Relaxed structures from a DFT study of Ge on Se's site in free-standing monolayer InSe

They can include metastable forms and reference structures, such as a clean host or a free molecule. Learned potentials proposed many of the starting structures, and made any amorphous part.

A slab (GeIn72Se71, charge +2), relaxed in r2SCAN+rVV10:
144
Lattice="24.0428 0 0 -12.0214 20.8217 0 0 0 21" pbc="T T F"
Se 0.204 2.421 7.373
Se 4.252 2.258 7.589
Se 2.07 6.015 7.612
Se 8.131 2.3 7.899
Se 6.075 5.822 7.861
Se -0.008 9.32 7.91
Se 4.051 9.359 7.901
Se -5.948 19.619 7.894
Se 12.093 2.309 8.005
Se 10.071 5.793 7.959
Se 14.056 5.779 8.039
Se -4.003 9.221 8.024
Se 16.039 9.246 8.047
Se 8.047 9.296 7.96
Se 12.043 9.267 8.016
Se -6.015 12.718 8.032
Se -2.01 12.729 8.001
Se 14.024 12.735 8.044
Se 2.014 12.771 7.977
Se 6.041 12.787 8.005
Se 10.027 12.754 8.038
Se -8.035 16.208 8.01
Se -4.002 16.181 7.997
Se 0.017 16.202 8.009
Se 12.002 16.209 8.049
Se -1.953 19.648 7.973
Se 2.043 19.671 8.05
Se 16.106 2.312 8.116
Se -1.991 5.742 8.129
Se 18.039 5.76 8.064
Se 4.033 16.225 8.05
Se 8.047 16.26 8.106
Se -10.041 19.694 8.132
Se 6.043 19.686 8.136
Se 20.094 2.287 8.233
Se 10.01 19.727 8.252
In 2.28 3.618 8.626
In 0.026 0.342 8.965
In -1.685 3.32 8.983
In 4.141 0.084 9.094
In 6.098 3.479 9.076
In 0.125 7.003 9.115
In 4.058 7.011 9.081
In 10.076 3.483 9.239
In 8.058 6.966 9.198
In 2.022 10.444 9.204
In 6.048 10.453 9.24
In -3.965 20.819 9.196
In 12.036 0.001 9.29
In 14.049 3.476 9.326
In 16.026 6.947 9.336
In 12.037 6.951 9.286
In 19.998 6.951 9.345
In -6.002 10.408 9.312
In -1.997 10.419 9.267
In 10.034 10.419 9.285
In 14.031 10.414 9.314
In -8.01 13.887 9.308
In -4.003 13.881 9.293
In 0.001 13.887 9.275
In 4.014 13.892 9.29
In 8.029 13.899 9.325
In 12.026 13.875 9.33
In -5.997 17.35 9.257
In -1.996 17.347 9.272
In 14.019 17.3 9.328
In 2.003 17.351 9.317
In 18.039 3.518 9.424
In 6.004 17.348 9.38
In 10.06 17.318 9.419
In 3.999 20.817 9.383
In 7.96 20.808 9.514
Ge -0.192 2.277 11.152
In 2.216 3.59 11.41
In 4.049 0.062 11.864
In 6.005 3.473 11.873
In 0.059 6.936 11.888
In 4.008 6.938 11.877
In 7.991 -0.002 11.986
In 9.994 3.477 12.024
In 8.02 6.944 11.984
In 1.99 10.389 11.994
In 6.004 10.389 12.026
In -6.028 17.358 12.043
In 13.966 3.473 12.112
In 12.001 6.943 12.073
In 15.991 6.95 12.128
In 19.938 6.953 12.118
In -2.007 10.392 12.053
In 10.009 10.395 12.073
In 14.015 10.407 12.1
In 18.028 10.409 12.103
In 3.978 13.844 12.076
In 7.989 13.837 12.112
In -4.013 13.877 12.078
In -0.018 13.864 12.061
In 12.01 13.85 12.123
In 16.024 13.883 12.099
In -2.027 17.344 12.058
In 1.964 17.329 12.104
In 13.987 17.258 12.098
In -0.047 20.817 12.076
In 17.915 3.506 12.206
In 9.992 17.236 12.198
In 5.95 17.298 12.164
In 3.929 20.795 12.167
In 7.859 20.747 12.285
In 11.802 20.798 12.413
In 21.887 3.288 12.554
Se 3.861 2.384 13.059
Se 1.997 5.619 13.059
Se 7.939 2.322 13.237
Se -1.959 5.754 13.224
Se 5.971 5.759 13.174
Se 3.98 9.187 13.245
Se -10.035 19.739 13.161
Se 9.978 5.779 13.312
Se 0.005 9.169 13.269
Se 7.991 9.224 13.312
Se -2.012 12.694 13.341
Se 1.972 12.665 13.325
Se -4.04 16.205 13.336
Se -6.083 19.712 13.259
Se -2.072 19.668 13.322
Se 11.955 2.309 13.355
Se 15.948 2.299 13.44
Se 13.989 5.786 13.385
Se -3.992 9.247 13.381
Se 12.007 9.248 13.362
Se 16.024 9.263 13.387
Se -6.013 12.727 13.368
Se 5.976 12.674 13.354
Se 10.002 12.698 13.381
Se 14.029 12.721 13.383
Se 3.944 16.136 13.397
Se 7.966 16.142 13.44
Se -8.016 16.219 13.373
Se -0.046 16.169 13.355
Se 1.919 19.639 13.399
Se 17.997 5.806 13.466
Se 12.026 16.162 13.459
Se 5.88 19.587 13.51
Se 19.833 2.232 13.627
Se 9.884 19.571 13.562

A slab (GeIn72Se71, charge +2), relaxed in r2SCAN+rVV10:
144
Lattice="24.0428 0 0 -12.0214 20.8217 0 0 0 21" pbc="T T F"
Se 0.289 2.335 7.243
Se 2.11 5.963 7.348
Se -2.05 6.11 7.432
Se 4.184 2.224 7.565
Se 0.019 9.404 7.595
Se 8.109 2.29 7.746
Se 6.07 5.794 7.684
Se -4.058 9.315 7.695
Se 4.063 9.359 7.68
Se 12.081 2.303 7.846
Se 17.961 5.728 7.796
Se 10.049 5.784 7.778
Se 8.042 9.294 7.771
Se 12.02 9.272 7.822
Se 16.001 9.274 7.812
Se -6.045 12.777 7.815
Se -2.012 12.792 7.752
Se 2.042 12.828 7.76
Se 6.054 12.814 7.825
Se -4.014 16.224 7.831
Se 0.034 16.248 7.833
Se -6.002 19.651 7.831
Se -1.958 19.666 7.83
In -1.736 3.664 7.867
Se 14.021 5.767 7.856
Se 10.025 12.779 7.874
Se 14 12.768 7.868
Se -8.069 16.26 7.912
Se 4.073 16.288 7.906
Se 2.092 19.708 7.943
Se 16.115 2.307 7.955
Se 8.072 16.316 8.024
Se 12.002 16.264 7.986
Se -10.109 19.742 8.035
Se 6.137 19.808 8.099
Se 10.052 19.807 8.139
In 2.281 3.682 8.627
In 0.151 7.057 8.731
In 6.087 3.467 8.945
In 4.05 7.012 8.869
In 8.038 6.964 9.017
In 19.931 7.021 8.964
In -2.01 10.451 8.952
In 2.036 10.483 8.955
In 6.044 10.464 9.041
In 4.059 0.048 9.089
In 8.046 0.004 9.073
In 12.037 0.003 9.148
In 0.029 0.386 9.122
In 10.053 3.481 9.074
In 12.005 6.958 9.098
In 15.983 6.987 9.107
In 10.019 10.431 9.101
In 14.003 10.435 9.112
In -6.034 10.455 9.061
In -8.031 13.911 9.14
In -4.011 13.903 9.082
In 0.007 13.91 9.057
In 4.033 13.927 9.109
In -6.001 17.359 9.143
In -1.995 17.358 9.112
Se 20.374 2.612 9.21
In 14.028 3.47 9.161
In 8.032 13.916 9.173
In 12.015 13.894 9.189
In 2.017 17.368 9.172
In 16.047 0.035 9.312
In -10.03 17.381 9.267
In 6.022 17.405 9.273
In 10.075 17.403 9.345
In 17.79 3.68 9.407
In 8.088 20.649 9.622
Ge -0.022 1.848 11.335
In 2.109 3.445 11.393
In 0.014 6.853 11.498
In 21.747 3.084 11.623
In 6.009 3.45 11.736
In 3.959 6.891 11.664
In 19.951 6.905 11.741
In -2.013 10.368 11.734
In 1.974 10.355 11.739
In 7.993 6.933 11.803
In 5.984 10.37 11.826
In 18.033 10.381 11.85
In -0.016 13.844 11.842
In 9.985 3.47 11.86
In 11.985 6.939 11.884
In 15.995 6.948 11.904
In 9.995 10.385 11.89
In 14.005 10.398 11.898
In 3.973 13.824 11.894
In 16.04 13.834 11.926
In -4.005 13.851 11.868
In -6.003 17.325 11.927
In -2.016 17.327 11.899
In -8.013 20.81 11.881
In -4.015 20.81 11.861
In -0.042 20.806 11.933
In 13.966 3.455 11.957
In 7.981 13.813 11.955
In 12.01 13.822 11.977
In 14.03 17.239 12.045
In 1.968 17.31 11.956
In 5.944 17.295 12.06
In 10.009 17.255 12.141
In 3.947 20.8 12.099
In 17.859 3.482 12.184
In 7.939 20.649 12.399
Se -2.011 5.509 12.588
Se 1.913 5.636 12.831
Se -0.036 9.074 12.914
In 11.95 20.66 12.897
Se 3.912 2.376 12.974
Se 5.937 5.764 12.991
Se -3.971 9.175 13.049
Se 3.947 9.158 13.01
Se 7.956 2.32 13.104
Se 9.966 5.781 13.131
Se 7.971 9.216 13.121
Se -2.002 12.63 13.089
Se 1.956 12.616 13.1
Se 11.948 2.309 13.195
Se 13.996 5.794 13.176
Se 18.036 5.872 13.234
Se 12.002 9.24 13.171
Se 16.032 9.257 13.156
Se 5.958 12.643 13.174
Se -5.982 12.667 13.159
Se 9.993 12.67 13.224
Se 14.038 12.685 13.214
Se -7.964 16.127 13.245
Se -4.002 16.149 13.178
Se -0.041 16.126 13.179
Se 3.932 16.098 13.249
Se -2.05 19.642 13.179
Se -6.017 19.669 13.163
Se 19.952 2.296 13.341
Se 7.956 16.101 13.3
Se 12.039 16.103 13.345
Se 1.914 19.617 13.262
Se 15.886 2.293 13.391
Se -9.842 19.535 13.403
Se 5.847 19.549 13.474
Se 9.869 19.412 13.757

A slab (GeIn72Se71), relaxed in r2SCAN+rVV10:
144
Lattice="24.0428 0 0 -12.0214 20.8217 0 0 0 21" pbc="T T F"
Se -2.054 5.949 7.489
Se 2.055 5.949 7.488
Se 4.095 2.235 7.673
Se 19.949 2.235 7.673
Se 0.001 2.491 7.657
Se 6.032 5.784 7.748
Se 18.012 5.784 7.747
Se -4.049 9.329 7.724
Se 0.001 9.338 7.693
Se 4.05 9.33 7.725
Se 8.046 2.295 7.783
Se 12.022 2.304 7.793
Se 15.999 2.295 7.783
Se 10.029 5.784 7.777
Se 14.015 5.784 7.777
Se 8.035 9.281 7.785
Se 12.022 9.275 7.809
Se 16.009 9.281 7.785
Se -6.048 12.785 7.825
Se -2.019 12.779 7.777
Se 2.021 12.779 7.777
Se 6.049 12.785 7.825
Se 0.001 16.219 7.818
Se -2.011 19.661 7.822
Se 2.012 19.661 7.822
Se 10.038 12.769 7.87
Se 14.006 12.768 7.869
Se -4.04 16.225 7.851
Se 4.042 16.225 7.851
Se -8.085 16.281 7.948
Se 8.087 16.281 7.948
Se -6.053 19.669 7.9
Se 6.054 19.669 7.898
Se 12.022 16.265 7.985
Se -10.169 19.81 8.179
Se 10.17 19.809 8.179
In 2.134 3.652 8.775
In 21.911 3.651 8.775
In 0.001 6.951 8.831
In -3.997 6.986 8.946
In 3.998 6.986 8.946
In 6.014 3.457 9.009
In 18.03 3.457 9.009
In 8.022 6.95 9.036
In 16.023 6.95 9.036
In -2.015 10.438 8.999
In 2.017 10.439 9
In 8.017 0.008 9.101
In 12.022 0 9.084
In 16.028 0.008 9.101
In 10.026 3.473 9.063
In 14.018 3.473 9.063
In 12.022 6.946 9.062
In -6.031 10.445 9.057
In 6.033 10.445 9.057
In 10.023 10.424 9.095
In 14.022 10.424 9.095
In -8.034 13.92 9.145
In -4.016 13.899 9.096
In 0.001 13.893 9.066
In 4.017 13.898 9.096
In 8.035 13.92 9.145
In -2.008 17.356 9.106
In 2.009 17.356 9.106
In 4.012 0.069 9.195
In 20.031 0.068 9.194
In 12.022 13.909 9.184
In -6.018 17.368 9.179
In 6.02 17.368 9.179
In -10.053 17.425 9.299
In 10.055 17.424 9.299
In 0 0.496 9.403
In 2.164 3.422 11.539
In 21.881 3.422 11.539
In 0.001 6.85 11.628
Ge 0.001 1.931 11.695
In -3.961 6.891 11.736
In 3.962 6.89 11.736
In 6.029 3.442 11.8
In 18.016 3.442 11.8
In 10.024 3.464 11.847
In 14.02 3.464 11.847
In 8.01 6.927 11.818
In 12.022 6.927 11.848
In 16.034 6.927 11.818
In -1.998 10.373 11.781
In 1.999 10.373 11.781
In 5.993 10.369 11.84
In 18.052 10.369 11.84
In 10.012 10.381 11.879
In 14.033 10.381 11.879
In 7.988 13.823 11.926
In 16.056 13.823 11.926
In -3.992 13.851 11.881
In 0.001 13.854 11.851
In 3.994 13.85 11.881
In -1.997 17.333 11.891
In 1.999 17.333 11.891
In -3.991 20.813 11.887
In 0.001 20.813 11.87
In 3.994 20.812 11.886
In 4.016 0 11.991
In 20.027 -0.001 11.99
In 12.022 13.83 11.97
In -5.993 17.326 11.961
In 5.995 17.326 11.96
In 10.003 17.233 12.073
In 14.041 17.233 12.073
Se -1.954 5.667 12.942
Se 1.956 5.667 12.943
Se 5.976 5.772 13.038
Se 18.068 5.772 13.039
Se 0.001 9.137 12.979
In 12.022 20.649 13.045
Se 8.02 2.321 13.129
Se 12.022 2.312 13.133
Se 16.024 2.321 13.128
Se 4.004 2.371 13.123
Se 20.04 2.37 13.122
Se 10.008 5.779 13.115
Se 14.036 5.779 13.115
Se -3.975 9.183 13.062
Se 3.976 9.183 13.061
Se 7.995 9.22 13.126
Se 12.022 9.226 13.145
Se 16.049 9.22 13.126
Se -1.985 12.659 13.114
Se 1.986 12.659 13.114
Se -5.971 12.656 13.161
Se 5.973 12.656 13.162
Se 9.998 12.669 13.201
Se 14.046 12.669 13.202
Se -3.973 16.152 13.188
Se 0.001 16.157 13.153
Se 3.975 16.152 13.187
Se -5.966 19.656 13.213
Se -1.99 19.652 13.16
Se 1.992 19.652 13.16
Se 5.968 19.656 13.214
Se -7.947 16.099 13.264
Se 7.948 16.099 13.263
Se 12.022 16.103 13.344
Se -9.778 19.458 13.512
Se 9.779 19.459 13.511

A slab (GeIn72Se71), relaxed in r2SCAN+rVV10:
144
Lattice="24.0428 0 0 -12.0214 20.8217 0 0 0 21" pbc="T T F"
Se 8.014 2.309 7.811
Se 12.017 2.307 7.792
Se 16.022 2.309 7.796
Se 20.033 2.31 7.834
Se -2.002 5.788 7.841
Se 2.002 5.788 7.842
Se 6.005 5.778 7.819
Se 10.014 5.781 7.794
Se 14.022 5.782 7.789
Se 18.035 5.78 7.809
Se -0.001 9.239 7.832
Se 8.012 9.249 7.79
Se -4.008 9.256 7.798
Se 4.005 9.254 7.801
Se 12.019 9.251 7.782
Se 16.026 9.252 7.786
Se -6.007 12.727 7.784
Se -2.004 12.722 7.802
Se 1.999 12.721 7.802
Se 6.003 12.724 7.785
Se 10.016 12.721 7.783
Se 14.024 12.722 7.785
Se -8.012 16.194 7.802
Se -4.011 16.198 7.807
Se -0.004 16.194 7.804
Se 4.003 16.195 7.801
Se 8.008 16.192 7.792
Se 12.021 16.199 7.806
Se -6.024 19.672 7.843
Se -2.01 19.665 7.811
Se 2.001 19.663 7.804
Se 6.019 19.671 7.825
Se 10.016 19.667 7.838
Se 4.012 2.308 7.85
Se -10.014 19.667 7.851
Se 0.001 2.315 7.994
In 4 0.003 9.139
In 8.015 0.001 9.097
In 12.019 -0.001 9.08
In 16.022 0.001 9.082
In 20.038 0.002 9.117
In 6.024 3.469 9.105
In 10.021 3.469 9.072
In 14.017 3.469 9.065
In 18.016 3.467 9.084
In 0 6.934 9.129
In 8.015 6.941 9.075
In 12.019 6.94 9.063
In 16.023 6.941 9.067
In -4.015 6.952 9.091
In 4.013 6.952 9.098
In -2.009 10.412 9.083
In 2.006 10.411 9.085
In 6.012 10.414 9.064
In 10.018 10.408 9.06
In 14.021 10.408 9.059
In 18.027 10.415 9.061
In -4.009 13.88 9.074
In -0.002 13.88 9.079
In 4.005 13.879 9.073
In 8.01 13.874 9.058
In 12.02 13.875 9.063
In 16.03 13.875 9.061
In -6.014 17.346 9.092
In 2 17.349 9.08
In 6.009 17.345 9.079
In 10.008 17.338 9.083
In 14.03 17.338 9.093
In -2.006 17.35 9.084
In 2.057 3.503 9.175
In 21.986 3.5 9.17
In 12.018 20.765 9.179
In 12.02 6.943 11.849
In 6.021 10.423 11.85
In 10.02 10.407 11.846
In 14.021 10.407 11.845
In 18.018 10.422 11.846
In 8.007 13.861 11.843
In 12.02 13.863 11.848
In 16.032 13.862 11.847
In 4.001 0 11.926
In 8.021 0.001 11.883
In 12.02 -0.001 11.867
In 16.017 0 11.868
In 20.038 -0.002 11.905
In 6.065 3.475 11.889
In 10.033 3.472 11.858
In 14.006 3.472 11.85
In 17.974 3.473 11.868
In -0.003 6.934 11.917
In 8.024 6.946 11.861
In 16.015 6.946 11.853
In 4.039 6.986 11.882
In 20.002 6.984 11.874
In -2.013 10.417 11.869
In 2.01 10.418 11.871
In -4.01 13.879 11.861
In -0.002 13.883 11.865
In 4.006 13.879 11.86
In -6.011 17.34 11.877
In -2.003 17.348 11.869
In 1.998 17.348 11.865
In 6.005 17.338 11.865
In 9.992 17.298 11.866
In 14.045 17.297 11.875
In 2.144 3.552 11.996
In 21.896 3.552 11.989
In 12.021 20.658 12.001
Ge -0.003 2.312 12.672
Se 12.022 2.313 13.142
Se 15.984 2.311 13.148
Se 10.025 5.786 13.134
Se 14.017 5.785 13.129
Se 18.011 5.792 13.138
Se -4.031 9.291 13.148
Se -0.002 9.272 13.146
Se 8.019 9.26 13.13
Se 12.021 9.254 13.126
Se 16.021 9.258 13.126
Se -6.013 12.721 13.135
Se -2.006 12.73 13.141
Se 2.002 12.732 13.141
Se 6.01 12.724 13.135
Se 10.014 12.715 13.124
Se 14.025 12.715 13.125
Se -4.003 16.187 13.145
Se -0.001 16.192 13.144
Se 3.999 16.189 13.14
Se 7.989 16.153 13.143
Se 12.017 16.167 13.136
Se -1.997 19.659 13.148
Se 1.997 19.659 13.142
Se 5.994 19.652 13.142
Se 4.113 2.311 13.218
Se 8.058 2.312 13.163
Se 19.923 2.306 13.2
Se 6.029 5.796 13.151
Se -2.058 5.879 13.209
Se 2.055 5.882 13.211
Se 4.028 9.295 13.153
Se -7.995 16.152 13.152
Se -9.964 19.564 13.214
Se 9.955 19.565 13.203
Se -5.998 19.653 13.159

A slab (GeIn72Se71, net moment 2 μB), relaxed in r2SCAN+rVV10:
144
Lattice="24.0428 0 0 -12.0214 20.8217 0 0 0 21" pbc="T T F"
Se 4.024 2.325 7.828
Se 8.032 2.313 7.807
Se 12.03 2.31 7.805
Se 16.029 2.307 7.811
Se 20.03 2.293 7.824
Se 2.021 5.793 7.825
Se 6.028 5.793 7.806
Se 10.035 5.789 7.803
Se 14.039 5.786 7.811
Se 18.047 5.782 7.828
Se -4.001 9.246 7.834
Se 0.003 9.244 7.837
Se 4.015 9.27 7.806
Se 8.028 9.265 7.802
Se 12.036 9.261 7.809
Se 16.04 9.256 7.823
Se -6.01 12.724 7.832
Se -2.007 12.718 7.826
Se 1.998 12.72 7.82
Se 6.011 12.732 7.803
Se 10.027 12.733 7.809
Se 14.033 12.731 7.822
Se -8.018 16.202 7.833
Se -4.015 16.195 7.827
Se -0.009 16.19 7.82
Se 3.997 16.19 7.815
Se 8.008 16.196 7.808
Se 12.027 16.206 7.825
Se -6.02 19.673 7.837
Se -2.011 19.663 7.821
Se 1.994 19.659 7.815
Se 5.999 19.658 7.823
Se 9.998 19.667 7.817
Se 0.06 2.339 7.912
Se -1.988 5.781 7.855
Se -10.015 19.678 7.853
In 4.012 0.026 9.122
In 8.013 0.008 9.1
In 12.015 0.001 9.09
In 6.036 3.48 9.084
In 10.031 3.476 9.079
In 14.028 3.471 9.083
In 18.028 3.464 9.091
In 22.035 3.454 9.094
In -3.999 6.938 9.117
In 0.029 6.935 9.123
In 12.034 6.946 9.082
In 16.037 6.941 9.095
In 4.028 6.958 9.082
In 8.032 6.95 9.078
In -6.003 10.409 9.106
In -1.999 10.407 9.107
In 2.011 10.408 9.099
In 6.023 10.419 9.078
In 10.03 10.418 9.081
In 14.035 10.416 9.093
In -8.011 13.888 9.105
In -4.006 13.882 9.104
In -0.003 13.877 9.098
In 4.005 13.875 9.089
In 8.016 13.881 9.08
In 12.027 13.887 9.093
In 1.995 17.346 9.093
In 6.001 17.341 9.091
In 10.01 17.349 9.087
In -10.016 17.359 9.114
In -6.013 17.358 9.107
In -2.009 17.351 9.099
In 3.994 20.817 9.092
In 7.997 20.807 9.111
In 12.002 20.813 9.105
In 2.085 3.518 9.189
In 3.995 0.037 11.907
In 8.008 0.01 11.886
In 12.008 0 11.875
In 21.96 3.378 11.894
In 6.069 3.491 11.867
In 10.04 3.478 11.863
In 14.018 3.472 11.867
In 17.991 3.464 11.875
In -3.993 6.92 11.902
In 0.028 6.917 11.907
In 12.036 6.949 11.867
In 16.036 6.943 11.88
In 4.056 6.985 11.865
In 8.042 6.956 11.862
In -6.001 10.406 11.891
In -1.999 10.405 11.891
In 2.01 10.402 11.885
In 6.03 10.427 11.862
In 10.033 10.418 11.866
In 14.036 10.416 11.878
In -8.014 13.892 11.891
In -4.006 13.883 11.888
In -0.005 13.875 11.883
In 4.001 13.87 11.874
In 8.012 13.871 11.864
In 12.027 13.885 11.878
In 1.989 17.343 11.877
In 5.99 17.33 11.876
In 9.99 17.315 11.871
In -10.03 17.374 11.9
In -6.016 17.36 11.891
In -2.012 17.351 11.883
In 3.978 20.814 11.877
In 7.967 20.79 11.899
In 11.89 20.798 11.904
In 2.087 3.53 11.997
Se 6.046 5.805 13.141
Se 10.037 5.791 13.141
Se 14.031 5.783 13.147
Se 8.031 9.267 13.14
Se 12.031 9.259 13.147
Se 6.014 12.729 13.149
Se 10.021 12.729 13.145
Ge 0.073 2.346 13.157
Se 4.122 2.334 13.195
Se 8.057 2.324 13.156
Se 12.027 2.313 13.15
Se 16 2.304 13.157
Se 19.951 2.279 13.184
Se -1.984 5.726 13.158
Se 18.031 5.772 13.16
Se 2.081 5.885 13.198
Se -3.999 9.241 13.171
Se 0.003 9.247 13.162
Se 4.039 9.289 13.154
Se 16.033 9.253 13.159
Se -6.011 12.724 13.162
Se -2.006 12.721 13.164
Se 1.999 12.719 13.155
Se 14.026 12.727 13.159
Se -8.023 16.208 13.17
Se -4.014 16.196 13.164
Se -0.011 16.189 13.157
Se 3.988 16.18 13.152
Se 7.991 16.17 13.153
Se 12.01 16.198 13.157
Se 5.963 19.637 13.161
Se 9.939 19.596 13.19
Se -10.06 19.708 13.157
Se -6.02 19.673 13.162
Se -2.012 19.664 13.155
Se 1.981 19.656 13.153

A slab (GeIn72Se71, charge +1, net moment 1 μB), relaxed in r2SCAN+rVV10:
144
Lattice="24.0428 0 0 -12.0214 20.8217 0 0 0 21" pbc="T T F"
Se 0.051 2.464 7.462
Se 2.064 5.978 7.459
Se 4.119 2.242 7.642
Se -2.041 5.94 7.584
Se 6.044 5.794 7.728
Se 18.009 5.784 7.75
Se -4.039 9.324 7.725
Se 4.051 9.343 7.715
Se 0.003 9.365 7.67
Se 19.969 2.236 7.792
Se 8.059 2.302 7.769
Se 12.036 2.31 7.803
Se 16.022 2.302 7.806
Se 10.037 5.786 7.779
Se 14.022 5.782 7.795
Se 8.038 9.283 7.781
Se 12.027 9.27 7.811
Se 16.016 9.275 7.797
Se -6.039 12.777 7.82
Se -2.016 12.784 7.775
Se 2.023 12.793 7.771
Se 6.047 12.788 7.816
Se -4.03 16.225 7.834
Se 0.006 16.228 7.814
Se 4.041 16.232 7.847
Se -1.998 19.667 7.813
Se 2.022 19.672 7.83
Se 10.036 12.76 7.858
Se 14.012 12.757 7.859
Se -8.069 16.261 7.915
Se 8.078 16.274 7.943
Se -6.028 19.665 7.857
Se 6.052 19.673 7.902
Se 12.02 16.242 7.955
Se -10.107 19.749 8.042
Se 10.127 19.765 8.082
In 2.133 3.647 8.643
In -2.003 3.575 8.669
In 0.048 7.011 8.832
In 4.024 7.004 8.928
In 6.04 3.473 8.991
In -4.04 7.007 8.97
In 8.032 6.957 9.032
In -2.012 10.451 9
In 2.022 10.459 8.992
In 4.03 0.047 9.131
In 8.028 0.011 9.084
In 12.026 0.004 9.089
In 16.029 0.01 9.119
In 0.034 0.408 9.147
In 10.035 3.478 9.065
In 14.025 3.475 9.082
In 18.004 3.494 9.059
In 12.024 6.948 9.073
In 16.02 6.954 9.055
In -6.026 10.446 9.062
In 10.027 10.421 9.094
In 14.022 10.421 9.099
In 6.04 10.453 9.051
In -8.029 13.909 9.133
In -4.014 13.905 9.091
In 0.003 13.905 9.064
In 4.021 13.905 9.094
In 8.037 13.909 9.138
In -2.004 17.362 9.099
In 2.01 17.361 9.109
In 20.036 -0.001 9.225
In 12.024 13.888 9.171
In -6.011 17.364 9.151
In 6.014 17.362 9.179
In 10.061 17.395 9.275
In 14 17.388 9.253
Ge 0.06 1.838 11.415
In 2.177 3.514 11.426
In 21.93 3.423 11.531
In 0.027 6.917 11.614
In 3.984 6.919 11.72
In 6.02 3.458 11.782
In 18.006 3.471 11.846
In 8.014 6.933 11.817
In 16.029 6.933 11.842
In 20.027 6.93 11.753
In -5.995 10.384 11.848
In -1.999 10.394 11.784
In 1.999 10.395 11.776
In 5.999 10.379 11.836
In -0.001 13.869 11.849
In 10.016 3.47 11.851
In 14.023 3.467 11.869
In 12.019 6.93 11.859
In 10.013 10.382 11.88
In 14.029 10.385 11.884
In 7.99 13.818 11.92
In 16.048 13.833 11.917
In -3.998 13.867 11.876
In 3.995 13.858 11.879
In -6.001 17.335 11.934
In -2.004 17.344 11.884
In 1.994 17.34 11.894
In -8.023 20.818 11.923
In -4.003 20.819 11.869
In -0.009 20.817 11.875
In 3.985 20.815 11.904
In 12.021 13.823 11.957
In 14.03 17.238 12.031
In 5.985 17.324 11.962
In 7.995 20.774 12.013
In 10.001 17.228 12.054
Se -1.945 5.669 12.861
Se 1.954 5.671 12.909
In 11.954 20.634 12.93
Se 3.925 2.38 13.036
Se 5.968 5.776 13.032
Se 0.001 9.163 12.995
Se 7.991 2.325 13.118
Se 12.015 2.316 13.141
Se 20.104 2.363 13.084
Se 10.001 5.781 13.123
Se 14.034 5.782 13.133
Se 18.066 5.786 13.094
Se -3.97 9.203 13.08
Se 3.972 9.193 13.054
Se 7.992 9.223 13.125
Se 16.051 9.23 13.135
Se -1.99 12.676 13.112
Se 1.985 12.672 13.114
Se 16.037 2.32 13.16
Se 12.022 9.23 13.153
Se -5.977 12.675 13.159
Se 5.973 12.663 13.161
Se 10 12.673 13.2
Se 14.045 12.678 13.199
Se -7.963 16.124 13.238
Se 7.953 16.104 13.25
Se -3.988 16.171 13.177
Se -0.008 16.169 13.153
Se 3.971 16.156 13.192
Se -6.003 19.676 13.178
Se -2.01 19.663 13.156
Se 1.983 19.659 13.169
Se 5.956 19.651 13.236
Se 12.025 16.109 13.315
Se -9.83 19.5 13.436
Se 9.772 19.445 13.541
